Relaxed structures: Pm-3m BaSnO3(110) on P2/c ScNbO4(110)

3 cells of BaSnO3(110) on 2 of ScNbO4(110), with [1-11] along [1-10]; the film is strained by +4.3% and +0.7% in the plane and −1.3% along its normal. The learned potential PET-MAD placed the film on the substrate, for up to three pairs of terminations. DFT then relaxed up to 6 Å on each side of the interface, with the rest of the substrate held and the rest of the film rigid, and the same atoms of each slab alone.

The interface (21 Ba, 20 Nb, 143 O, 20 Sc and 21 Sn atoms), relaxed in r2SCAN+rVV10:
225
Lattice="-0.0962 7.4417 0 -10.1778 0 0 0 0 51.84" pbc="T T F"
O -6.346 0.839 6.606
O -1.257 0.839 6.606
O -5.863 4.289 6.662
O -0.774 4.289 6.662
Sc -6.095 6.288 7.243
Sc -1.007 6.288 7.243
Nb -6.355 2.581 7.338
Nb -1.267 2.581 7.338
O -8.081 2.981 7.731
O -2.992 2.981 7.731
O -9.42 6.882 7.84
O -4.331 6.882 7.84
O -5.469 2.303 8.979
O -0.38 2.303 8.979
O -7.075 5.982 8.973
O -1.986 5.982 8.973
Sc -8.775 3.164 9.605
Sc -3.687 3.164 9.605
Nb -8.751 6.907 9.554
Nb -3.662 6.907 9.554
O -7.917 1.176 9.805
O -2.828 1.176 9.805
O -9.678 4.988 9.84
O -4.59 4.988 9.84
O -5.284 7.287 10.63
O -0.195 7.287 10.63
O -7.025 3.673 10.679
O -1.936 3.673 10.679
Sc -6.198 1.618 10.898
Sc -1.109 1.618 10.898
Nb -6.206 5.343 10.907
Nb -1.117 5.343 10.907
O -7.813 6.351 11.413
O -2.724 6.351 11.413
O -9.569 2.643 11.533
O -4.48 2.643 11.533
O -5.443 5.283 12.619
O -0.355 5.283 12.619
O -7.155 1.581 12.714
O -2.066 1.581 12.714
Nb -8.761 2.604 13.228
Nb -3.672 2.604 13.228
Sc -8.809 6.321 13.232
Sc -3.72 6.321 13.232
O -9.7 0.673 13.485
O -4.611 0.673 13.485
O -7.988 4.303 13.451
O -2.899 4.303 13.451
O -5.278 2.946 14.321
O -0.19 2.946 14.321
O -7.086 6.758 14.355
O -1.998 6.758 14.355
Nb -6.217 1.015 14.578
Nb -1.128 1.015 14.578
Sc -6.265 4.74 14.574
Sc -1.176 4.74 14.574
O -7.823 2.038 15.092
O -2.734 2.038 15.092
O -9.631 5.778 15.187
O -4.542 5.778 15.187
O -5.443 0.959 16.291
O -0.354 0.959 16.291
O -7.251 4.699 16.385
O -2.163 4.699 16.385
Sc -8.809 1.997 16.903
Sc -3.72 1.997 16.903
Nb -8.857 5.722 16.9
Nb -3.769 5.722 16.9
O -8.084 7.421 17.122
O -2.995 7.421 17.122
O -9.796 3.791 17.157
O -4.707 3.791 17.157
O -7.086 2.433 18.027
O -1.998 2.433 18.027
O -5.375 6.064 17.993
O -0.286 6.064 17.993
Sc -6.265 0.416 18.246
Sc -1.176 0.416 18.246
Nb -6.313 4.132 18.25
Nb -1.224 4.132 18.25
O -7.919 5.156 18.764
O -2.83 5.156 18.764
O -9.631 1.454 18.859
O -4.542 1.454 18.859
O -7.208 0.376 20.047
O -2.169 0.355 20.049
O -5.553 4.065 19.959
O -0.475 4.109 19.98
Nb -3.728 1.387 20.548
Sc -3.817 5.12 20.528
Nb -8.846 1.314 20.564
Sc -8.895 5.084 20.604
O -4.773 6.934 20.748
O -8.109 3.042 20.821
O -2.998 3.11 20.763
O -9.879 6.852 20.87
O -0.304 1.687 21.625
O -7.227 5.568 21.731
O -5.253 1.768 21.824
Sc -6.417 3.51 21.931
Sc -1.254 3.484 21.87
O -2.254 5.526 21.921
Nb -6.277 7.189 21.955
Nb -1.306 7.242 22.038
O -7.796 0.744 22.415
O -4.793 4.729 22.386
O -2.825 0.816 22.473
O -9.748 4.411 22.598
O -2.34 3.391 23.612
O -0.497 7.096 23.621
O -5.507 7.228 23.649
O -7.213 3.684 23.767
Nb -3.716 4.554 23.884
Sc -8.619 0.184 24.144
Sc -3.956 1.28 24.134
Nb -9.002 3.818 24.238
O -9.412 2.02 24.264
O -4.668 3.201 24.77
O -8.794 5.725 25.186
O -3.591 5.8 25.309
O -2.449 1.105 25.394
O -0.419 3.811 25.582
O -7.476 0.751 25.673
Ba -6.398 5.925 26.466
O -4.809 0.948 26.592
O -7.998 3.497 26.572
Ba -9.987 1.394 26.78
Sn -6.497 2.126 26.775
Sn -3.037 7.255 26.808
Ba -2.891 3.478 26.903
Sn -9.858 5.051 26.884
O -1.227 6.337 27.079
O -5.484 3.549 28.047
O -8.757 6.03 28.197
O -3.898 6.045 28.188
O -2.259 1.215 28.259
O -0.417 3.63 28.32
O -7.194 1.215 28.431
Sn -4.748 4.804 29.632
O -9.806 1.058 29.666
Ba -4.702 1.072 29.677
Sn -1.304 2.347 29.714
Ba -8.079 3.58 29.656
O -3.019 3.618 29.697
O -6.412 6.042 29.69
Sn -8.139 7.302 29.676
Ba -1.378 6.082 29.759
O -7.225 1.094 31.116
O -2.136 1.094 31.116
O -5.561 3.575 31.116
O -0.472 3.575 31.116
O -8.986 6.055 31.116
O -3.897 6.055 31.116
Ba -9.77 1.094 32.555
O -4.681 1.094 32.555
Sn -6.393 2.335 32.555
O -8.106 3.575 32.555
Ba -3.017 3.575 32.555
Sn -9.818 4.815 32.555
Ba -6.441 6.055 32.555
O -1.353 6.055 32.555
Sn -3.065 7.296 32.555
O -7.225 1.094 33.994
O -2.136 1.094 33.994
O -5.561 3.575 33.994
O -0.472 3.575 33.994
O -8.986 6.055 33.994
O -3.897 6.055 33.994
O -9.77 1.094 35.433
Ba -4.681 1.094 35.433
Sn -1.304 2.335 35.433
Ba -8.106 3.575 35.433
O -3.017 3.575 35.433
Sn -4.729 4.815 35.433
O -6.441 6.055 35.433
Ba -1.353 6.055 35.433
Sn -8.154 7.296 35.433
O -7.225 1.094 36.871
O -2.136 1.094 36.871
O -5.561 3.575 36.871
O -0.472 3.575 36.871
O -8.986 6.055 36.871
O -3.897 6.055 36.871
Ba -9.77 1.094 38.31
O -4.681 1.094 38.31
Sn -6.393 2.335 38.31
O -8.106 3.575 38.31
Ba -3.017 3.575 38.31
Sn -9.818 4.815 38.31
Ba -6.441 6.055 38.31
O -1.353 6.055 38.31
Sn -3.065 7.296 38.31
O -7.225 1.094 39.749
O -2.136 1.094 39.749
O -5.561 3.575 39.749
O -0.472 3.575 39.749
O -8.986 6.055 39.749
O -3.897 6.055 39.749
Ba -4.659 1.114 41.146
Ba -8.083 3.594 41.146
Ba -1.33 6.075 41.146
O -9.781 1.081 41.208
Sn -1.301 2.345 41.199
O -3.028 3.561 41.208
Sn -4.725 4.826 41.199
O -6.452 6.042 41.208
Sn -8.15 7.307 41.199
O -7.142 1.221 42.425
O -0.389 3.701 42.425
O -3.814 6.182 42.425
O -2.025 1.26 42.859
O -5.45 3.741 42.859
O -8.874 6.221 42.859
O -4.535 1.307 44.001
Sn -6.417 2.301 43.97
O -7.96 3.787 44.001
Sn -9.842 4.782 43.97
O -1.206 6.268 44.001
Sn -3.089 7.262 43.97
Ba -9.684 1.291 44.22
Ba -2.931 3.772 44.22
Ba -6.355 6.252 44.22
O -7.276 1.079 45.221
O -0.523 3.56 45.221
O -3.948 6.04 45.221

The strained slab of Pm-3m BaSnO3(110) alone (21 Ba, 63 O and 21 Sn atoms), relaxed in r2SCAN+rVV10:
105
Lattice="-0.0962 7.4417 0 -10.1778 0 0 0 0 33.6" pbc="T T F"
O -7.248 1.044 7.01
O -0.495 3.525 7.01
O -3.92 6.005 7.01
Ba -9.664 1.242 7.998
Ba -2.911 3.722 7.999
Ba -6.335 6.202 8
O -4.524 1.248 8.24
O -7.949 3.728 8.239
O -1.195 6.208 8.239
Sn -6.393 2.255 8.262
Sn -9.818 4.735 8.262
Sn -3.065 7.216 8.262
O -2.007 1.203 9.393
O -5.433 3.684 9.393
O -8.857 6.163 9.393
O -7.117 1.174 9.807
O -0.364 3.655 9.807
O -3.789 6.136 9.807
O -9.753 1.046 11.032
Sn -1.274 2.305 11.029
O -2.999 3.526 11.032
Sn -4.699 4.785 11.029
O -6.424 6.007 11.032
Sn -8.124 7.266 11.029
Ba -4.633 1.076 11.079
Ba -8.058 3.557 11.078
Ba -1.305 6.037 11.079
O -7.196 1.059 12.483
O -2.107 1.059 12.483
O -5.531 3.539 12.483
O -0.442 3.539 12.483
O -8.956 6.02 12.483
O -3.867 6.02 12.483
Ba -9.74 1.059 13.922
O -4.651 1.059 13.922
Sn -6.363 2.299 13.922
O -8.076 3.539 13.922
Ba -2.987 3.539 13.922
Sn -9.788 4.78 13.922
Ba -6.412 6.02 13.922
O -1.323 6.02 13.922
Sn -3.035 7.26 13.922
O -7.196 1.059 15.361
O -2.107 1.059 15.361
O -5.531 3.539 15.361
O -0.442 3.539 15.361
O -8.956 6.02 15.361
O -3.867 6.02 15.361
O -9.74 1.059 16.799
Ba -4.651 1.059 16.799
Sn -1.275 2.299 16.799
Ba -8.076 3.539 16.799
O -2.987 3.539 16.799
Sn -4.699 4.78 16.799
O -6.412 6.02 16.799
Ba -1.323 6.02 16.799
Sn -8.124 7.26 16.799
O -7.196 1.059 18.238
O -2.107 1.059 18.238
O -5.531 3.539 18.238
O -0.442 3.539 18.238
O -8.956 6.02 18.238
O -3.867 6.02 18.238
Ba -9.74 1.059 19.677
O -4.651 1.059 19.677
Sn -6.363 2.299 19.677
O -8.076 3.539 19.677
Ba -2.987 3.539 19.677
Sn -9.788 4.78 19.677
Ba -6.412 6.02 19.677
O -1.323 6.02 19.677
Sn -3.035 7.26 19.677
O -7.196 1.059 21.116
O -2.107 1.059 21.116
O -5.531 3.539 21.116
O -0.442 3.539 21.116
O -8.956 6.02 21.116
O -3.867 6.02 21.116
Ba -4.629 1.078 22.513
Ba -8.053 3.559 22.513
Ba -1.3 6.039 22.513
O -9.751 1.045 22.575
Sn -1.271 2.31 22.566
O -2.998 3.526 22.575
Sn -4.695 4.79 22.566
O -6.423 6.006 22.575
Sn -8.12 7.271 22.566
O -7.112 1.185 23.792
O -0.359 3.666 23.792
O -3.784 6.146 23.792
O -1.995 1.224 24.226
O -5.42 3.705 24.226
O -8.844 6.186 24.226
Sn -6.387 2.266 25.337
Sn -9.812 4.746 25.337
Sn -3.059 7.227 25.337
O -4.505 1.271 25.368
O -7.93 3.752 25.368
O -1.177 6.232 25.368
Ba -9.654 1.256 25.587
Ba -2.901 3.736 25.587
Ba -6.325 6.217 25.587
O -7.247 1.044 26.588
O -0.493 3.524 26.588
O -3.918 6.005 26.588
